Relaxed point defects in NbO2 (P21/c)

Each is one defect in a periodic cell, named by the atoms that it adds and removes. Nearby atoms may have rearranged, and its site needn't be the most stable one. Unless it was free, the lattice is the bulk crystal's, which may come from another functional.

One Nb vacancy (Nb23O48, charge -1), loosely relaxed in r2SCAN:
71
Lattice="0 -9.6906 0 8.9955 0 -4.8468 -0.0134 -4.8453 9.6874" pbc="T T T"
O 8.931 -3.735 -3.821
O 7.421 -6.169 -3.453
O 7.426 -1.289 -3.502
Nb 6.166 -2.534 -2.554
Nb 6.112 -7.383 -2.49
Nb 8.901 -2.305 -2.413
Nb 8.808 -7.166 -2.288
O 4.451 -8.262 -1.475
O 4.474 -3.401 -1.49
O 7.626 -3.493 -1.389
O 7.531 -8.397 -1.342
O 5.874 -5.968 -1.055
O 5.911 -1.169 -1.069
O 3.146 -5.841 -1.017
O 3.053 -0.986 -0.953
Nb 4.669 -9.602 -0.085
Nb 4.561 -4.757 -0.077
Nb 7.269 -4.837 -0.005
Nb 1.329 -9.754 0.053
Nb 7.328 -9.843 0.056
O 8.973 -8.743 0.95
O 2.996 -8.742 0.97
O 6.059 -8.581 1.045
O 3.11 -3.901 1.036
O 8.958 -3.908 1.027
O 0.066 -8.578 1.104
O 5.987 -3.694 1.061
O 4.395 -10.993 1.376
O 4.467 -6.256 1.44
O 7.516 -6.214 1.359
O 1.553 -1.468 1.42
O 7.534 -11.162 1.465
O 1.459 -6.357 1.546
Nb 2.94 -7.224 2.182
Nb 8.82 -7.399 2.308
Nb 3.119 -2.577 2.325
Nb 5.81 -11.966 2.52
Nb 6.047 -7.179 2.545
O 7.415 -13.06 3.386
O 4.48 -8.259 3.369
O 1.476 -8.237 3.396
O 1.451 -3.409 3.416
O 7.416 -8.347 3.482
O 4.581 -3.5 3.531
O 2.96 -10.776 3.771
O 0.021 -10.648 3.832
O 2.949 -5.984 3.835
O 8.965 -5.938 3.751
O 6.105 -10.598 3.877
O 0.014 -5.823 3.934
O 6.033 -5.782 3.861
Nb 4.397 -9.726 4.833
Nb 7.87 -9.716 4.825
Nb 1.69 -9.611 4.769
Nb 1.616 -4.756 4.816
Nb 7.668 -4.713 4.765
Nb 4.31 -4.935 4.93
O 5.967 -13.576 5.824
O 6.026 -8.735 5.785
O 3.042 -13.451 5.933
O 3.084 -8.591 5.899
O 4.521 -11.126 6.215
O 1.388 -11.038 6.169
O 1.485 -6.277 6.295
O 4.518 -6.313 6.297
Nb 0.127 -12.203 7.247
Nb 2.846 -11.942 7.351
Nb 2.829 -7.228 7.421
O 1.466 -8.203 8.181
O 1.625 -13.227 8.311
O -0.011 -10.814 8.669

One Nb vacancy (Nb23O48, charge -3), loosely relaxed in r2SCAN:
71
Lattice="0 -9.6906 0 8.9955 0 -4.8468 -0.0134 -4.8453 9.6874" pbc="T T T"
O 8.993 -8.591 -3.779
O 8.774 -3.821 -3.774
O 7.516 -1.374 -3.489
O 7.505 -6.374 -3.36
Nb 6.296 -2.593 -2.461
Nb 5.967 -7.619 -2.234
O 4.483 -3.352 -1.579
O 7.71 -8.249 -1.466
O 4.245 -8.158 -1.441
O 7.719 -3.512 -1.23
O 8.936 -10.644 -1.064
O 6.079 -5.97 -1.081
O 3.131 -5.754 -1.107
O 5.935 -1.21 -1.089
O 3.023 -0.91 -1.048
O 8.976 -5.813 -0.932
Nb 4.594 -4.713 -0.204
Nb 7.292 -9.658 -0.099
Nb 4.681 -9.586 -0.105
Nb 1.327 -9.718 0.01
Nb 7.325 -4.917 0.128
O 2.956 -8.722 0.944
O 8.956 -8.706 0.909
O 3.198 -3.806 0.912
O 6.094 -8.552 1.09
O 5.961 -3.726 1.062
O 4.517 -6.183 1.295
O 7.391 -11.103 1.415
O 4.469 -10.908 1.41
O 1.528 -1.452 1.386
O 1.579 -6.311 1.485
O 7.531 -6.279 1.516
Nb 8.932 -12.136 2.343
Nb 3.225 -7.369 2.309
Nb 3.097 -2.566 2.265
Nb 0.175 -7.017 2.429
Nb 5.776 -12 2.507
Nb 8.971 -7.566 2.464
Nb 5.836 -7.18 2.53
Nb 0.013 -2.395 2.504
O 1.504 -8.263 3.345
O 7.381 -13.101 3.392
O 1.548 -3.455 3.407
O 4.529 -8.397 3.523
O 7.457 -8.331 3.469
O 4.47 -3.511 3.512
O 8.949 -5.914 3.745
O 3.009 -10.781 3.763
O 8.872 -10.737 3.829
O 2.952 -5.996 3.758
O 6.006 -5.813 3.891
O 6 -10.672 3.971
Nb 1.663 -9.656 4.776
Nb 7.64 -4.781 4.8
Nb 7.673 -9.815 4.909
Nb 1.693 -4.87 4.914
Nb 4.31 -9.835 5.013
Nb 4.286 -4.93 4.951
O 5.986 -13.589 5.88
O 3.002 -13.318 5.926
O 5.988 -8.833 5.866
O 2.969 -8.524 5.865
O 0.054 -3.882 5.904
O 1.184 -11.002 6.116
O 4.746 -6.378 6.26
O 1.268 -6.293 6.28
O 4.553 -11.208 6.355
Nb 3.007 -6.894 7.076
Nb 2.704 -11.88 7.305
O 1.548 -8.087 8.103
O 1.451 -13.113 8.318

One O vacancy (Nb24O47, charge +2), loosely relaxed in r2SCAN:
71
Lattice="0 -9.6906 0 8.9955 0 -4.8468 -0.0134 -4.8453 9.6874" pbc="T T T"
O 7.402 -1.279 -3.472
O 7.433 -6.186 -3.431
Nb 6.11 -7.409 -2.487
Nb 6.168 -2.54 -2.491
Nb 8.858 -2.303 -2.382
Nb 8.744 -7.237 -2.286
O 4.403 -3.392 -1.457
O 4.438 -8.235 -1.433
O 7.628 -3.518 -1.367
O 7.531 -8.441 -1.325
O 5.895 -5.956 -1.057
O 5.886 -1.15 -1.044
O 3.031 -0.954 -1.015
O 2.96 -5.858 -0.89
Nb 1.39 -4.716 -0.17
Nb 4.646 -9.584 -0.053
Nb 4.615 -4.735 -0.075
Nb 7.312 -4.911 0.011
Nb 7.324 -9.86 0.104
Nb 1.354 -9.776 0.078
O 2.935 -8.67 0.972
O 8.933 -8.712 0.963
O 0.175 -8.446 1.026
O 2.899 -4.01 1.048
O 8.963 -3.87 0.978
O 6.07 -3.7 1.031
O 6.096 -8.602 1.08
O 0.15 -3.885 1.154
O 4.362 -10.998 1.363
O 7.52 -6.26 1.421
O 4.451 -6.202 1.371
O 1.548 -1.495 1.416
O 7.557 -11.13 1.55
Nb 3.248 -7.443 2.432
Nb 3.139 -2.535 2.371
Nb 5.831 -11.993 2.491
Nb 5.881 -7.151 2.496
O 7.428 -13.061 3.404
O 1.469 -8.25 3.406
O 7.506 -8.237 3.402
O 4.587 -3.558 3.449
O 1.446 -3.335 3.413
O 4.642 -8.417 3.507
O 2.831 -5.91 3.615
O 2.885 -10.825 3.783
O 8.918 -5.93 3.787
O 0.035 -5.79 3.809
O 0.024 -10.678 3.886
O 6.049 -10.658 3.885
O 6.081 -5.803 3.862
Nb 1.646 -4.719 4.731
Nb 1.638 -9.603 4.786
Nb 7.633 -9.572 4.793
Nb 4.335 -4.967 4.844
Nb 7.646 -4.703 4.806
Nb 4.34 -9.844 4.936
O 5.902 -13.579 5.804
O 5.94 -8.77 5.841
O 3.08 -13.429 5.88
O 3.076 -8.582 5.896
O 1.357 -6.115 6.14
O 4.576 -6.324 6.238
O 4.512 -11.169 6.323
O 1.374 -10.962 6.293
Nb 0.087 -7.292 7.103
Nb 0.115 -12.263 7.214
Nb 2.899 -7.055 7.224
Nb 2.827 -12.041 7.313
O 1.538 -8.242 8.217
O 1.589 -13.256 8.3
O 0.022 -10.898 8.856

One O vacancy (Nb24O47, charge +4), loosely relaxed in r2SCAN:
71
Lattice="0 -9.6906 0 8.9955 0 -4.8468 -0.0134 -4.8453 9.6874" pbc="T T T"
O 7.449 -6.173 -3.506
O 7.316 -1.421 -3.388
Nb 6.207 -7.387 -2.514
Nb 5.943 -2.595 -2.466
Nb 8.909 -7.124 -2.32
O 7.476 -3.31 -1.5
O 4.54 -8.201 -1.401
O 4.46 -3.319 -1.369
O 7.608 -8.331 -1.319
O 5.94 -5.835 -1.134
O 8.965 -10.652 -0.96
O 3.078 -5.77 -0.996
O 3.01 -0.986 -1.009
O 5.967 -10.631 -0.918
Nb 4.385 -9.625 -0.112
Nb 7.389 -4.887 0.023
Nb 4.638 -4.804 0.001
Nb 7.436 -9.777 0.131
Nb 1.301 -9.679 0.083
Nb 1.365 -4.971 0.08
O 2.994 -8.769 1.045
O 5.962 -8.757 0.961
O 8.948 -8.716 0.99
O 8.931 -3.847 0.99
O 6.104 -3.697 0.983
O 2.927 -3.982 1.06
O 0.047 -3.731 1.077
O 1.506 -6.526 1.327
O 1.656 -1.506 1.345
O 4.486 -11.09 1.396
O 7.481 -6.3 1.363
O 4.436 -6.229 1.362
O 7.574 -11.157 1.484
Nb 0.015 -2.096 2.299
Nb 3.126 -2.585 2.393
Nb 5.9 -12.014 2.501
Nb 3.158 -7.359 2.469
Nb 5.904 -7.177 2.504
O 1.414 -8.315 3.331
O 7.444 -13.123 3.405
O 7.455 -8.244 3.354
O 1.362 -3.294 3.383
O 4.651 -8.428 3.452
O 4.676 -3.545 3.465
O 2.891 -10.823 3.78
O 8.879 -10.799 3.783
O 2.809 -5.963 3.78
O 8.882 -5.936 3.843
O 0.006 -5.72 3.808
O 6.049 -10.664 3.862
O 5.995 -5.88 3.893
Nb 1.629 -9.613 4.804
Nb 7.654 -9.591 4.78
Nb 1.629 -4.649 4.761
Nb 4.346 -9.822 4.873
Nb 4.325 -4.932 4.869
Nb 7.615 -4.734 4.856
O 5.914 -13.61 5.837
O 5.954 -8.729 5.835
O 3.095 -13.425 5.923
O 3.108 -8.608 5.901
O 1.418 -11.04 6.248
O 1.393 -6.115 6.183
O 4.566 -11.163 6.263
O 4.491 -6.28 6.317
Nb 0.117 -7.303 7.221
Nb 0.145 -12.258 7.302
Nb 2.921 -11.982 7.32
Nb 2.769 -7.212 7.26
O 1.504 -8.394 8.315
O 1.695 -13.196 8.354

One interstitial Nb atom (Nb25O48, charge +1), loosely relaxed in r2SCAN:
73
Lattice="0 -9.6906 0 8.9955 0 -4.8468 -0.0134 -4.8453 9.6874" pbc="T T T"
O 7.503 -6.299 -3.549
O 7.414 -1.409 -3.474
Nb 6.123 -7.385 -2.448
Nb 6.146 -2.58 -2.444
Nb 8.864 -2.308 -2.317
Nb 8.82 -7.167 -2.125
O 4.438 -8.192 -1.407
O 4.421 -3.328 -1.409
O 7.62 -3.512 -1.295
O 7.5 -8.339 -1.223
O 5.838 -5.915 -1.109
O 5.878 -1.081 -1.09
O 3.028 -5.75 -1.014
O 3 -0.892 -1.005
Nb 4.628 -9.57 -0.054
Nb 4.613 -4.707 -0.059
Nb 0 -7.251 0.014
Nb 7.297 -4.966 0.047
Nb 1.356 -4.89 0.014
Nb 1.357 -9.792 0.141
Nb 7.31 -9.82 0.079
O 8.958 -8.763 1.004
O 2.951 -8.732 1.014
O 8.935 -3.971 0.964
O 2.945 -3.923 1.037
O 6.056 -8.644 1.133
O 0.023 -3.788 1.085
O 6.071 -3.812 1.15
O 4.384 -11.028 1.342
O 4.4 -6.186 1.327
O 7.488 -11.244 1.362
O 0.043 -8.86 1.448
O 1.454 -6.442 1.376
O 7.522 -6.338 1.411
O 1.514 -1.554 1.441
Nb 3.169 -7.368 2.393
Nb 3.138 -2.539 2.385
Nb 5.817 -12 2.472
Nb 5.848 -7.136 2.484
O 8.955 -10.499 3.413
O 7.469 -8.125 3.417
O 7.534 -12.921 3.49
O 4.602 -8.339 3.522
O 1.496 -8.117 3.507
O 4.585 -3.49 3.538
O 1.464 -3.339 3.457
O 2.927 -10.717 3.726
O 2.916 -5.864 3.712
O 6.034 -10.634 3.849
O 8.96 -5.886 3.779
O 6.043 -5.751 3.829
O 0.028 -10.601 3.859
O 0.05 -5.707 3.9
Nb 7.631 -9.582 4.726
Nb 1.676 -9.545 4.785
Nb 1.688 -4.715 4.819
Nb 4.359 -9.797 4.919
Nb 4.372 -4.968 4.924
Nb 7.631 -4.783 4.851
O 5.957 -13.615 5.877
O 5.984 -8.781 5.865
O 3.145 -13.453 5.975
O 3.107 -8.596 5.955
O 1.484 -11.032 6.082
O 1.36 -6.166 6.163
O 4.545 -11.175 6.27
O 4.566 -6.348 6.273
Nb 0.16 -12.201 6.985
Nb 0.119 -7.372 7.186
Nb 2.858 -11.982 7.312
Nb 2.843 -7.094 7.305
O 1.575 -8.261 8.34
O 1.472 -13.06 8.418

One interstitial Nb atom (Nb25O48, charge +3), loosely relaxed in r2SCAN:
73
Lattice="0 -9.6906 0 8.9955 0 -4.8468 -0.0134 -4.8453 9.6874" pbc="T T T"
O 7.612 -6.314 -3.523
O 7.401 -1.378 -3.445
Nb 6.151 -7.375 -2.472
Nb 6.125 -2.591 -2.45
Nb 8.862 -2.294 -2.35
Nb 8.871 -7.21 -2.113
O 4.528 -8.272 -1.368
O 4.396 -3.335 -1.429
O 7.637 -3.514 -1.336
O 7.504 -8.341 -1.237
O 5.833 -5.921 -1.133
O 2.95 -5.806 -0.987
O 5.916 -1.119 -1.044
O 3.016 -0.874 -1.013
Nb 4.614 -4.699 -0.073
Nb 4.658 -9.678 0.048
Nb 1.355 -4.872 0.025
Nb 7.285 -4.936 0.026
Nb 7.321 -9.799 0.093
Nb 1.377 -9.73 0.072
O 2.957 -8.682 0.945
O 8.923 -3.901 0.928
O 2.944 -3.918 1.039
O 8.97 -8.826 1.062
O 6.062 -8.619 1.123
O 6.039 -3.789 1.142
O 0 -3.749 1.06
O 4.405 -6.175 1.3
O 7.442 -11.245 1.438
O 4.314 -11.036 1.415
O 0.055 -8.867 1.425
O 1.424 -6.438 1.383
O 7.532 -6.318 1.395
O 1.495 -1.489 1.453
Nb 3.181 -7.348 2.361
Nb 3.067 -2.558 2.408
Nb 5.778 -12.025 2.515
Nb 5.87 -7.08 2.464
O 7.571 -12.931 3.435
O 8.958 -10.485 3.424
O 7.455 -8.122 3.414
O 1.421 -3.368 3.423
O 4.644 -8.328 3.473
O 1.536 -8.182 3.495
O 4.534 -3.499 3.563
O 2.894 -5.892 3.704
O 2.884 -10.767 3.801
O 8.948 -5.888 3.796
O 6.031 -5.729 3.834
O 6.03 -10.667 3.893
O 0.032 -5.758 3.912
O 0.029 -10.683 3.986
Nb 7.612 -9.558 4.72
Nb 4.326 -9.702 4.825
Nb 1.63 -9.56 4.815
Nb 7.623 -4.76 4.843
Nb 1.674 -4.741 4.794
Nb 4.347 -4.965 4.946
O 5.928 -13.592 5.865
O 5.973 -8.798 5.865
O 2.973 -13.485 6.019
O 3.077 -8.616 5.964
O 1.678 -11.147 6.231
O 4.568 -11.134 6.224
O 1.344 -6.172 6.159
O 4.562 -6.355 6.281
Nb 0.126 -12.073 6.861
Nb 0.115 -7.341 7.208
Nb 2.832 -7.084 7.308
Nb 3.236 -12.004 7.361
O 1.414 -12.95 8.233
O 1.567 -8.248 8.347
Nb 0.011 -12.137 9.652

One interstitial Nb atom (Nb25O48, charge +5), loosely relaxed in r2SCAN:
73
Lattice="0 -9.6906 0 8.9955 0 -4.8468 -0.0134 -4.8453 9.6874" pbc="T T T"
O 8.963 -8.759 -3.72
O 7.401 -1.407 -3.574
O 7.468 -6.31 -3.374
Nb 6.053 -7.344 -2.384
Nb 8.825 -2.276 -2.365
Nb 6.165 -2.321 -2.248
O 7.445 -8.253 -1.394
O 4.476 -8.19 -1.437
O 7.638 -3.541 -1.364
O 4.448 -3.336 -1.254
O 5.861 -5.872 -1.097
O 3.162 -5.777 -1.097
O 5.773 -10.535 -1
O 3.032 -0.919 -0.916
Nb 1.481 -5.044 -0.419
Nb 7.521 -9.995 -0.151
Nb 7.29 -4.86 0.009
Nb 1.278 -9.807 0.063
Nb 4.383 -9.444 0.088
Nb 4.614 -4.828 0.064
O 8.969 -8.789 0.904
O 6.043 -8.787 0.956
O 1.517 -6.541 1.028
O 2.843 -4.024 1.044
O 2.903 -8.793 1.102
O 0.074 -4.035 1.091
O 8.803 -3.911 1.136
O 6.062 -3.839 1.191
O 7.477 -11.182 1.342
O 4.497 -11.066 1.304
O 7.557 -6.352 1.258
O 4.5 -6.366 1.403
O 1.498 -1.55 1.388
Nb 8.879 -7.438 2.283
Nb 6.112 -7.378 2.391
Nb 3.112 -2.432 2.376
Nb 5.821 -12.062 2.474
Nb 0.112 -7.21 2.468
Nb 2.936 -7.197 2.463
Nb 1.488 -4.973 2.457
O 7.463 -13.008 3.475
O 7.579 -8.325 3.545
O 1.487 -8.219 3.502
O 4.547 -8.218 3.461
O 4.409 -3.491 3.506
O 1.473 -3.204 3.649
O 3.032 -10.633 3.724
O 6.014 -5.87 3.699
O 8.978 -5.927 3.71
O 8.78 -10.625 3.817
O 0.203 -10.52 3.766
O 6.074 -10.656 3.857
O 0.114 -5.699 3.914
O 2.92 -5.664 3.913
Nb 7.58 -4.786 4.709
Nb 1.755 -9.627 4.847
Nb 4.694 -4.935 4.827
Nb 4.51 -9.692 4.917
Nb 7.314 -9.63 5.002
Nb 1.466 -4.606 5.254
O 5.953 -13.569 5.862
O 3.153 -3.907 5.909
O 3.06 -8.619 5.979
O 5.936 -8.648 6.036
O 1.369 -11.015 6.12
O 4.51 -11.175 6.204
O 4.477 -6.308 6.249
O 1.545 -6.258 6.365
Nb 2.784 -12.084 7.243
Nb 0.149 -12.115 7.321
Nb 3.091 -7.141 7.378
O 1.558 -8.245 8.201
O 1.575 -13.23 8.41

One interstitial Nb atom (Nb25O48, charge +2, atomic moments summing to 1 μB), loosely relaxed in r2SCAN:
73
Lattice="0 -9.6906 0 8.9955 0 -4.8468 -0.0134 -4.8453 9.6874" pbc="T T T"
O 7.52 -6.337 -3.553
O 7.411 -1.407 -3.469
Nb 6.088 -7.365 -2.469
Nb 6.141 -2.58 -2.442
Nb 8.865 -2.31 -2.321
Nb 8.832 -7.186 -2.106
O 4.451 -8.21 -1.401
O 4.418 -3.318 -1.409
O 7.626 -3.513 -1.301
O 7.45 -8.316 -1.24
O 5.832 -5.907 -1.11
O 5.892 -1.075 -1.084
O 3.03 -5.751 -1.012
O 2.998 -0.887 -1.008
Nb 4.61 -4.696 -0.055
Nb 4.637 -9.591 -0.028
Nb 0.001 -7.255 0.013
Nb 7.294 -4.959 0.044
Nb 1.358 -4.889 0.02
Nb 1.376 -9.807 0.142
Nb 7.326 -9.82 0.079
O 8.963 -8.77 1.001
O 2.95 -8.723 1.004
O 8.931 -3.958 0.965
O 2.933 -3.922 1.04
O 6.072 -8.64 1.128
O 0.013 -3.784 1.073
O 6.076 -3.809 1.154
O 4.401 -6.176 1.324
O 7.48 -11.245 1.368
O 4.367 -11.033 1.351
O 0.05 -8.86 1.444
O 1.447 -6.438 1.383
O 7.53 -6.334 1.408
O 1.514 -1.553 1.448
Nb 3.175 -7.359 2.387
Nb 3.134 -2.549 2.396
Nb 5.811 -12.007 2.478
Nb 5.851 -7.127 2.469
O 8.939 -10.502 3.418
O 7.471 -8.123 3.414
O 7.541 -12.925 3.483
O 4.619 -8.334 3.513
O 1.505 -8.12 3.498
O 4.584 -3.499 3.54
O 1.455 -3.342 3.457
O 2.913 -10.725 3.735
O 2.909 -5.867 3.711
O 8.972 -5.891 3.79
O 6.053 -5.753 3.824
O 0.023 -10.596 3.863
O 6.035 -10.643 3.86
O 0.053 -5.718 3.9
Nb 7.61 -9.562 4.723
Nb 1.66 -9.547 4.785
Nb 7.628 -4.785 4.844
Nb 1.691 -4.718 4.821
Nb 4.349 -9.775 4.893
Nb 4.375 -4.979 4.92
O 5.955 -13.614 5.876
O 5.986 -8.786 5.87
O 3.093 -8.6 5.949
O 3.153 -13.46 5.975
O 1.536 -11.051 6.103
O 1.357 -6.164 6.166
O 4.533 -11.156 6.266
O 4.568 -6.357 6.274
Nb 0.153 -12.18 6.969
Nb 0.119 -7.368 7.186
Nb 2.897 -12.002 7.334
Nb 2.845 -7.095 7.305
O 1.574 -8.266 8.334
O 1.46 -13.024 8.42

One interstitial O atom (Nb24O49, charge +2), loosely relaxed in r2SCAN:
73
Lattice="0 -9.6906 0 8.9955 0 -4.8468 -0.0134 -4.8453 9.6874" pbc="T T T"
O 8.982 -8.573 -3.727
O 7.367 -6.389 -3.404
O 7.588 -1.404 -3.368
Nb 6.268 -2.628 -2.496
Nb 5.909 -7.473 -2.365
O 7.494 -8.167 -1.478
O 4.524 -3.348 -1.487
O 4.419 -8.209 -1.377
O 7.63 -3.442 -1.252
O 5.979 -10.733 -1.134
O 8.946 -10.747 -1.088
O 6.059 -5.833 -1.058
O 2.986 -0.984 -1.105
O 3.071 -5.799 -1.007
O 8.963 -5.902 -0.813
Nb 4.58 -9.792 -0.072
Nb 4.625 -4.716 -0.062
Nb 7.454 -9.772 0.03
Nb 1.625 -4.818 0.03
Nb 1.351 -9.763 0.121
O 0.186 -3.224 0.109
Nb 7.361 -4.941 0.216
O 5.915 -8.631 0.917
O 3.01 -8.829 0.979
O 8.857 -8.615 1.074
O 2.97 -3.816 1.063
O 6.012 -3.727 1.115
O 1.682 -6.51 1.221
O 4.417 -11.081 1.34
O 4.449 -6.175 1.331
O 7.431 -11.074 1.465
O 7.538 -6.332 1.548
O 1.555 -1.471 1.488
O 0.172 -4.795 1.68
Nb 0.056 -2.742 2.235
Nb 3.19 -7.395 2.335
Nb 0.072 -6.853 2.35
Nb 5.851 -7.188 2.481
Nb 5.798 -11.992 2.62
Nb 3.142 -2.388 2.617
O 1.398 -8.185 3.313
O 4.59 -8.457 3.45
O 7.358 -8.34 3.366
O 7.446 -13.012 3.518
O 4.521 -3.622 3.527
O 1.532 -3.476 3.523
O 2.831 -6.002 3.706
O 8.879 -5.771 3.747
O 6.035 -5.876 3.896
O 2.703 -10.681 3.965
O 6.195 -10.616 3.997
Nb 4.407 -9.984 4.722
Nb 1.182 -9.523 4.718
Nb 4.285 -5.025 4.903
Nb 7.582 -4.729 4.871
Nb 1.644 -4.931 4.975
Nb 7.604 -9.516 5.058
O 2.974 -8.668 5.645
O 5.872 -8.854 5.843
O 5.919 -13.647 5.906
O 3.066 -13.468 5.984
O 0.008 -3.867 5.957
O 1.384 -10.934 6.25
O 4.761 -6.433 6.224
O 4.521 -11.166 6.296
O 1.287 -6.375 6.401
Nb 3.072 -7.169 7.008
Nb 0.033 -12.118 7.26
Nb 2.728 -12.038 7.279
Nb 0.048 -7.46 7.618
O 1.741 -8.42 8.027
O 1.46 -13.116 8.409
O 0.008 -10.593 8.8

One interstitial O atom (Nb24O49, charge +4), loosely relaxed in r2SCAN:
73
Lattice="0 -9.6906 0 8.9955 0 -4.8468 -0.0134 -4.8453 9.6874" pbc="T T T"
O 8.928 -8.9 -3.865
O 7.543 -1.591 -3.339
O 7.318 -6.169 -3.165
Nb 6.143 -2.57 -2.362
Nb 5.93 -7.224 -2.146
O 7.525 -8.192 -1.585
O 7.622 -3.451 -1.43
O 4.525 -3.227 -1.361
O 4.407 -8.118 -1.305
O 6.009 -10.568 -0.995
O 3.169 -5.605 -1.031
O 3.087 -0.877 -0.983
O 6.048 -5.772 -0.81
Nb 1.434 -5.073 -0.245
Nb 1.423 -9.876 -0.147
Nb 7.584 -9.92 -0.081
Nb 4.483 -9.433 0.24
Nb 7.812 -5.027 0.153
Nb 4.542 -4.539 0.188
O 8.946 -8.652 0.816
O 6.233 -8.677 0.901
O 0.005 -3.977 0.926
O 2.776 -3.961 0.907
O 6.275 -3.876 0.911
O 2.745 -8.788 1.002
O 7.452 -11.156 1.37
O 4.564 -10.969 1.404
O 1.66 -6.283 1.428
O 4.472 -6.066 1.418
O 1.544 -1.525 1.395
O 7.555 -6.362 1.538
Nb 0.015 -7.205 2.041
Nb 3.192 -2.606 2.327
Nb 5.838 -12.258 2.352
Nb 3.171 -7.37 2.386
Nb 5.799 -7.325 2.357
Nb 0.237 -2.593 2.365
Nb 8.898 -7.715 2.527
O 8.84 -9.771 3.192
O 1.372 -8.229 3.261
O 7.468 -13.18 3.414
O 4.617 -8.422 3.546
O 1.544 -3.537 3.459
O 7.277 -8.084 3.612
O 4.526 -3.572 3.56
O 3.01 -10.818 3.748
O 0.047 -10.726 3.729
O 0.06 -5.903 3.754
O 6.026 -10.777 3.873
O 3.012 -6.037 3.861
O 5.891 -5.852 3.904
O 8.843 -5.904 3.943
Nb 1.653 -9.597 4.679
O 8.813 -11.342 4.766
Nb 7.405 -9.794 4.786
Nb 7.266 -4.833 4.787
Nb 4.315 -9.784 4.921
Nb 1.625 -4.994 5.01
Nb 4.244 -4.905 5.019
O 5.972 -13.592 5.932
O 6.02 -8.798 5.916
O 2.98 -8.582 5.931
O 0.05 -3.811 5.922
O 2.93 -13.396 6.008
O 1.349 -10.926 6.143
O 4.536 -11.16 6.346
O 4.732 -6.336 6.33
O 1.228 -6.377 6.458
Nb 3.014 -7.008 7.138
Nb 2.724 -11.932 7.333
Nb 0.083 -11.904 7.453
O 1.583 -8.066 8.324
O 1.446 -13.182 8.365

One interstitial O atom (Nb24O49, charge -2), loosely relaxed in r2SCAN:
73
Lattice="0 -9.6906 0 8.9955 0 -4.8468 -0.0134 -4.8453 9.6874" pbc="T T T"
O 7.491 -1.369 -3.537
O 7.364 -6.437 -3.386
Nb 8.913 -2.677 -2.614
Nb 6.29 -2.626 -2.497
Nb 5.964 -7.608 -2.218
O 7.733 -8.155 -1.475
O 4.489 -3.436 -1.488
O 4.254 -8.179 -1.412
O 7.634 -3.645 -1.292
O 8.881 -10.742 -1.123
O 5.993 -1.234 -1.104
O 3.009 -0.997 -1.114
O 6.024 -5.96 -0.999
O 3.042 -5.832 -0.963
Nb 4.676 -9.689 -0.165
Nb 7.313 -9.648 -0.078
Nb 4.648 -4.745 -0.052
Nb 1.382 -9.784 0.107
Nb 1.579 -4.803 0.079
O 0.244 -3.193 0.143
Nb 7.335 -4.933 0.208
O 3.024 -8.791 0.944
O 5.903 -8.561 1.03
O 0.046 -8.558 1.105
O 8.852 -8.617 1.085
O 2.994 -3.823 1.069
O 8.968 -3.826 1.099
O 5.98 -3.733 1.145
O 4.45 -10.99 1.342
O 1.715 -6.492 1.274
O 4.466 -6.179 1.379
O 7.399 -11.009 1.458
O 1.559 -1.425 1.486
O 7.547 -6.339 1.558
O 0.162 -4.792 1.682
Nb 3.228 -7.436 2.34
Nb 0.062 -6.828 2.34
Nb 8.958 -12.062 2.391
Nb 5.882 -7.204 2.549
Nb 5.774 -11.934 2.6
Nb 3.158 -2.347 2.579
O 1.459 -8.186 3.321
O 7.411 -8.3 3.424
O 7.408 -12.976 3.497
O 4.572 -8.442 3.533
O 1.509 -3.422 3.51
O 4.529 -3.569 3.589
O 2.879 -5.981 3.72
O 8.862 -5.746 3.734
O 2.674 -10.642 3.929
O 6 -5.801 3.888
O 6.156 -10.568 4.005
O -0.004 -5.912 4.047
Nb 1.107 -9.53 4.686
Nb 4.378 -10.048 4.791
Nb 4.281 -4.99 4.921
Nb 1.629 -4.836 4.879
Nb 7.622 -4.703 4.875
Nb 7.588 -9.453 5.075
O 2.899 -8.703 5.655
O 5.844 -8.928 5.887
O 5.914 -13.659 5.957
O 3.013 -13.485 6.009
O 1.357 -10.922 6.184
O 4.665 -6.463 6.214
O 4.465 -11.239 6.317
O 1.314 -6.247 6.337
Nb 3.004 -7.255 7.097
Nb 2.656 -12.006 7.298
Nb 0.15 -7.372 7.509
O 1.758 -8.531 8.077
O 1.394 -13.118 8.375
O 0.012 -10.604 8.829
